Relaxed structures: R-3m LiRhO2(10-14) on Fm-3m NaCl(110)

4 cells of LiRhO2(10-14) on 3 of NaCl(110), with [20-2-1] along [001]; the film is strained by −3.0% and −4.8% in the plane and +4.6% along its normal. The learned potential PET-MAD placed the film on the substrate, for up to three pairs of terminations. DFT then relaxed up to 6 Å on each side of the interface, with the rest of the substrate held and the rest of the film rigid, and the same atoms of each slab alone.

The interface (30 Cl, 36 Li, 30 Na, 72 O and 36 Rh atoms), relaxed in r2SCAN+rVV10:
204
Lattice="0 5.5514 0 -11.7764 0 0 0 0 51.2" pbc="T T F"
Cl -9.809 0 6.816
Cl -5.883 0 6.816
Cl -1.958 0 6.816
Na -9.818 2.779 7.016
Na -5.893 2.779 7.016
Na -1.967 2.779 7.016
Na -11.77 0.002 8.735
Na -7.845 0.002 8.735
Na -3.919 0.002 8.735
Cl -7.852 2.776 8.829
Cl -3.927 2.776 8.829
Cl -0.001 2.776 8.829
Cl -9.813 0 10.755
Cl -5.887 0 10.755
Cl -1.962 0 10.755
Na -9.817 2.776 10.803
Na -5.891 2.776 10.803
Na -1.966 2.776 10.803
Na -7.851 0 12.738
Na -3.925 0 12.738
Na 0 0 12.738
Cl -7.851 2.776 12.738
Cl -3.925 2.776 12.738
Cl 0 2.776 12.738
Cl -9.814 0 14.7
Cl -5.888 0 14.7
Cl -1.963 0 14.7
Na -9.814 2.776 14.7
Na -5.888 2.776 14.7
Na -1.963 2.776 14.7
Na -7.851 0 16.663
Na -3.925 0 16.663
Na 0 0 16.663
Cl -7.851 2.776 16.663
Cl -3.925 2.776 16.663
Cl 0 2.776 16.663
Cl -9.814 0 18.626
Cl -5.888 0 18.626
Cl -1.963 0 18.626
Na -9.814 2.776 18.626
Na -5.888 2.776 18.626
Na -1.963 2.776 18.626
Cl -7.853 2.776 20.514
Na -7.852 0.001 20.586
Na -3.918 0.006 20.624
Na -0.009 0.006 20.625
Cl -3.896 2.782 20.601
Cl -0.033 2.781 20.6
Na -9.753 2.774 22.425
Na -5.957 2.775 22.425
Cl -5.906 0 22.553
Na -1.966 2.811 22.627
Cl -9.798 5.55 22.553
Cl -1.965 0.037 22.715
Cl -7.859 2.692 24.348
Cl -11.507 2.815 24.379
Cl -4.208 2.819 24.379
Na -11.725 0.001 24.617
Na -3.98 0.006 24.618
Na -7.846 5.391 24.592
Rh -10.844 3.105 26.721
Rh -7.868 3.074 26.707
Rh -4.89 3.106 26.72
O -9.332 4.483 26.668
O -6.404 4.484 26.667
Rh -1.98 3.153 26.789
O -3.454 4.532 26.765
O -0.505 4.53 26.763
Li -1.978 0.279 27.047
O -9.361 1.681 26.952
O -6.375 1.681 26.951
O -3.432 1.699 26.976
O -0.528 1.699 26.976
Li -10.721 0.229 27.126
Li -5.016 0.23 27.123
Li -7.872 0.218 27.152
O -10.789 3.092 28.758
O -7.869 3.085 28.753
O -4.949 3.092 28.756
O -1.98 3.079 28.774
Li -9.327 4.43 28.911
Li -6.41 4.431 28.91
Li -3.47 4.471 28.88
Li -0.49 4.471 28.881
Rh -9.338 1.695 28.99
Rh -6.399 1.695 28.989
Rh -3.456 1.703 29.007
Rh -0.504 1.703 29.007
O -10.815 0.301 29.167
O -7.869 0.285 29.163
O -4.922 0.301 29.166
O -1.98 0.31 29.171
O -9.338 1.587 31.084
O -6.4 1.587 31.083
O -3.457 1.59 31.094
O -0.505 1.59 31.094
Rh -10.811 0.183 31.217
Rh -7.869 0.18 31.215
Rh -4.927 0.183 31.217
Rh -1.981 0.186 31.218
Li -10.808 2.94 31.285
Li -7.869 2.938 31.275
Li -4.929 2.939 31.286
Li -1.981 2.933 31.326
O -9.341 4.332 31.356
O -6.396 4.332 31.356
O -3.451 4.335 31.356
O -0.51 4.335 31.356
O -10.813 0.073 33.278
O -7.869 0.073 33.278
O -4.925 0.073 33.278
O -1.981 0.073 33.278
Li -9.341 1.45 33.411
Li -6.397 1.45 33.411
Li -3.453 1.45 33.411
Li -0.509 1.45 33.411
Rh -9.341 4.226 33.41
Rh -6.397 4.226 33.41
Rh -3.453 4.226 33.41
Rh -0.509 4.226 33.41
O -10.813 2.828 33.543
O -7.869 2.828 33.543
O -4.925 2.828 33.543
O -1.981 2.828 33.543
O -9.341 4.12 35.474
O -6.397 4.12 35.474
O -3.453 4.12 35.474
O -0.509 4.12 35.474
Rh -10.813 2.721 35.606
Rh -7.869 2.721 35.606
Rh -4.925 2.721 35.606
Rh -1.981 2.721 35.606
Li -10.813 5.497 35.607
Li -7.869 5.497 35.607
Li -4.925 5.497 35.607
Li -1.981 5.497 35.607
O -9.341 1.323 35.739
O -6.397 1.323 35.739
O -3.453 1.323 35.739
O -0.509 1.323 35.739
O -10.813 2.615 37.67
O -7.869 2.615 37.67
O -4.925 2.615 37.67
O -1.981 2.615 37.67
Rh -9.341 1.217 37.802
Rh -6.397 1.217 37.802
Rh -3.453 1.217 37.802
Rh -0.509 1.217 37.802
Li -9.341 3.992 37.803
Li -6.397 3.992 37.803
Li -3.453 3.992 37.803
Li -0.509 3.992 37.803
O -10.813 5.37 37.934
O -7.869 5.37 37.934
O -4.925 5.37 37.934
O -1.981 5.37 37.934
O -9.342 1.109 39.859
O -6.398 1.109 39.859
O -3.454 1.109 39.859
O -0.509 1.109 39.859
Li -10.817 2.494 39.913
Li -7.873 2.494 39.913
Li -4.929 2.494 39.913
Li -1.985 2.494 39.913
Rh -10.814 5.259 39.992
Rh -7.87 5.259 39.992
Rh -4.926 5.259 39.992
Rh -1.982 5.259 39.992
O -9.341 3.852 40.108
O -6.397 3.852 40.108
O -3.453 3.852 40.108
O -0.509 3.852 40.108
O -10.816 5.122 42.033
O -7.872 5.122 42.033
O -4.928 5.122 42.033
O -1.984 5.122 42.033
Rh -9.344 3.733 42.194
Rh -6.4 3.733 42.194
Rh -3.456 3.733 42.194
Rh -0.512 3.733 42.194
Li -9.348 0.906 42.361
Li -6.404 0.906 42.361
Li -3.46 0.906 42.361
Li -0.516 0.906 42.361
O -10.816 2.356 42.411
O -7.872 2.356 42.411
O -4.928 2.356 42.411
O -1.983 2.356 42.411
O -9.346 3.676 44.256
O -6.402 3.676 44.256
O -3.458 3.676 44.256
O -0.514 3.676 44.256
O -9.346 0.885 44.393
O -6.402 0.885 44.393
O -3.458 0.885 44.393
O -0.514 0.885 44.393
Rh -10.819 2.241 44.392
Rh -7.874 2.241 44.392
Rh -4.93 2.241 44.392
Rh -1.986 2.241 44.392
Li -10.819 5.087 44.424
Li -7.875 5.087 44.424
Li -4.931 5.087 44.424
Li -1.987 5.087 44.424

The strained slab of R-3m LiRhO2(10-14) alone (36 Li, 72 O and 36 Rh atoms), relaxed in r2SCAN+rVV10:
144
Lattice="0 5.5514 0 -11.7764 0 0 0 0 30.72" pbc="T T F"
Li -10.816 0.37 6.524
Li -7.871 0.37 6.525
Li -4.927 0.37 6.525
Li -1.983 0.37 6.525
Rh -10.815 3.219 6.541
Rh -7.871 3.219 6.541
Rh -4.927 3.219 6.541
Rh -1.983 3.219 6.541
O -9.343 4.554 6.507
O -6.399 4.554 6.508
O -3.455 4.554 6.508
O -0.511 4.554 6.507
O -9.343 1.767 6.696
O -6.399 1.767 6.696
O -3.455 1.767 6.696
O -0.511 1.767 6.696
O -10.815 3.078 8.518
O -7.871 3.078 8.518
O -4.927 3.078 8.518
O -1.983 3.078 8.519
Li -9.343 4.53 8.583
Li -6.399 4.53 8.583
Li -3.455 4.53 8.583
Li -0.511 4.53 8.583
Rh -9.343 1.703 8.741
Rh -6.399 1.703 8.741
Rh -3.455 1.703 8.741
Rh -0.511 1.703 8.741
O -10.815 0.316 8.917
O -7.871 0.316 8.917
O -4.927 0.316 8.917
O -1.983 0.316 8.917
O -9.343 1.582 10.827
O -6.399 1.582 10.827
O -3.455 1.582 10.827
O -0.511 1.582 10.827
Rh -10.815 0.179 10.962
Rh -7.871 0.179 10.962
Rh -4.927 0.179 10.962
Rh -1.983 0.179 10.962
Li -10.815 2.933 11.061
Li -7.871 2.933 11.059
Li -4.927 2.933 11.059
Li -1.983 2.934 11.058
O -9.343 4.33 11.106
O -6.399 4.33 11.106
O -3.455 4.33 11.106
O -0.511 4.33 11.106
O -10.815 0.065 13.027
O -7.871 0.065 13.027
O -4.927 0.065 13.027
O -1.983 0.065 13.027
Li -9.343 1.442 13.159
Li -6.399 1.442 13.159
Li -3.454 1.442 13.159
Li -0.51 1.442 13.159
Rh -9.343 4.218 13.159
Rh -6.399 4.218 13.159
Rh -3.454 4.218 13.159
Rh -0.51 4.218 13.159
O -10.815 2.82 13.291
O -7.871 2.82 13.291
O -4.927 2.82 13.291
O -1.983 2.82 13.291
O -9.343 4.111 15.222
O -6.399 4.111 15.222
O -3.455 4.111 15.222
O -0.511 4.111 15.222
Rh -10.815 2.713 15.354
Rh -7.871 2.713 15.354
Rh -4.927 2.713 15.354
Rh -1.982 2.713 15.354
Li -10.815 5.488 15.355
Li -7.871 5.488 15.355
Li -4.926 5.488 15.355
Li -1.982 5.488 15.355
O -9.343 1.315 15.487
O -6.399 1.315 15.487
O -3.455 1.315 15.487
O -0.511 1.315 15.487
O -10.815 2.607 17.418
O -7.871 2.607 17.418
O -4.927 2.607 17.418
O -1.983 2.607 17.418
Rh -9.343 1.208 17.55
Rh -6.399 1.208 17.55
Rh -3.454 1.208 17.55
Rh -0.51 1.208 17.55
Li -9.343 3.984 17.551
Li -6.399 3.984 17.551
Li -3.454 3.984 17.551
Li -0.51 3.984 17.551
O -10.815 5.362 17.682
O -7.871 5.362 17.682
O -4.927 5.362 17.682
O -1.983 5.362 17.682
O -9.344 1.1 19.607
O -6.4 1.1 19.607
O -3.455 1.1 19.607
O -0.511 1.1 19.607
Li -10.819 2.486 19.661
Li -7.875 2.486 19.661
Li -4.931 2.486 19.661
Li -1.987 2.486 19.661
Rh -10.816 5.251 19.74
Rh -7.872 5.251 19.74
Rh -4.928 5.251 19.74
Rh -1.984 5.251 19.74
O -9.343 3.844 19.856
O -6.399 3.844 19.856
O -3.455 3.844 19.856
O -0.511 3.844 19.856
O -10.818 5.114 21.781
O -7.874 5.114 21.781
O -4.929 5.114 21.781
O -1.985 5.114 21.781
Rh -9.346 3.725 21.942
Rh -6.402 3.725 21.942
Rh -3.458 3.725 21.942
Rh -0.514 3.725 21.942
Li -9.35 0.898 22.109
Li -6.406 0.898 22.109
Li -3.462 0.898 22.109
Li -0.518 0.898 22.109
O -10.818 2.347 22.159
O -7.873 2.347 22.159
O -4.929 2.347 22.159
O -1.985 2.347 22.159
O -9.348 3.668 24.004
O -6.404 3.668 24.004
O -3.46 3.668 24.004
O -0.516 3.668 24.004
O -9.348 0.877 24.141
O -6.404 0.877 24.141
O -3.46 0.877 24.141
O -0.515 0.877 24.141
Rh -10.82 2.233 24.14
Rh -7.876 2.233 24.14
Rh -4.932 2.233 24.14
Rh -1.988 2.233 24.14
Li -10.821 5.078 24.172
Li -7.877 5.078 24.172
Li -4.933 5.078 24.172
Li -1.989 5.078 24.172
